Relaxed structures: P63mc CdS(10-10) on P63/m PrBr3(10-10)

4 cells of CdS(10-10) on 3 of PrBr3(10-10), with [1-210] along [1-210]; the film is strained by −1.5% and −4.4% in the plane and +3.5% along its normal. The learned potential PET-MAD placed the film on the substrate, for up to three pairs of terminations. DFT then relaxed up to 6 Å on each side of the interface, with the rest of the substrate held and the rest of the film rigid, and the same atoms of each slab alone.

The strained slab of P63mc CdS(10-10) alone (48 Cd and 48 S atoms), relaxed in r2SCAN+rVV10:
96
Lattice="0 7.9343 0 -13.3248 0 0 0 0 33.6" pbc="T T F"
S -11.197 0.442 6.638
S -4.525 0.442 6.638
S -11.185 4.41 6.636
S -4.535 4.41 6.639
Cd -8.962 0.445 7.482
Cd -2.289 0.443 7.484
Cd -8.95 4.411 7.484
Cd -2.299 4.411 7.482
Cd -11.816 2.429 8.016
Cd -5.155 2.424 8.018
Cd -11.817 6.391 8.017
Cd -5.154 6.396 8.019
S -7.704 2.425 8.26
S -1.038 2.431 8.259
S -7.703 6.4 8.26
S -1.04 6.392 8.259
S -11.035 2.42 10.49
S -4.373 2.421 10.49
S -11.035 6.388 10.49
S -4.372 6.387 10.491
Cd -8.523 2.428 10.659
Cd -1.858 2.429 10.657
Cd -8.522 6.396 10.658
Cd -1.856 6.395 10.657
Cd -11.778 0.434 11.862
S -7.644 0.446 11.905
Cd -5.116 0.434 11.862
S -0.981 0.446 11.905
Cd -11.778 4.401 11.862
S -7.644 4.413 11.905
Cd -5.116 4.401 11.862
S -0.981 4.413 11.905
S -10.972 0.442 14.256
Cd -8.446 0.438 14.3
S -4.309 0.442 14.256
Cd -1.784 0.438 14.3
S -10.972 4.409 14.256
Cd -8.446 4.405 14.3
S -4.309 4.409 14.256
Cd -1.784 4.405 14.3
Cd -11.778 2.417 15.581
S -7.644 2.43 15.624
Cd -5.116 2.417 15.581
S -0.981 2.43 15.624
Cd -11.778 6.384 15.581
S -7.644 6.397 15.624
Cd -5.116 6.384 15.581
S -0.981 6.397 15.624
S -10.972 2.426 17.975
Cd -8.446 2.422 18.018
S -4.309 2.426 17.975
Cd -1.784 2.422 18.018
S -10.972 6.393 17.975
Cd -8.446 6.389 18.018
S -4.309 6.393 17.975
Cd -1.784 6.389 18.018
Cd -11.778 0.434 19.299
S -7.644 0.446 19.343
Cd -5.116 0.434 19.299
S -0.981 0.446 19.343
Cd -11.778 4.401 19.299
S -7.644 4.413 19.343
Cd -5.116 4.401 19.299
S -0.981 4.413 19.343
S -10.972 0.442 21.694
Cd -8.446 0.438 21.737
S -4.309 0.442 21.694
Cd -1.784 0.438 21.737
S -10.972 4.409 21.694
Cd -8.446 4.405 21.737
S -4.309 4.409 21.694
Cd -1.784 4.405 21.737
Cd -11.848 2.424 22.942
Cd -5.186 2.424 22.942
Cd -11.848 6.391 22.942
Cd -5.186 6.391 22.942
S -7.702 2.424 23.108
S -1.04 2.424 23.108
S -7.702 6.391 23.108
S -1.04 6.391 23.108
S -11.03 2.426 25.343
S -4.367 2.426 25.343
S -11.03 6.393 25.343
S -4.367 6.393 25.343
Cd -8.48 2.425 25.581
Cd -1.818 2.425 25.581
Cd -8.48 6.392 25.581
Cd -1.818 6.392 25.581
Cd -12.281 0.441 26.117
Cd -5.619 0.441 26.117
Cd -12.281 4.409 26.117
Cd -5.619 4.409 26.117
S -7.855 0.442 26.964
S -1.192 0.442 26.964
S -7.855 4.409 26.964
S -1.192 4.409 26.964
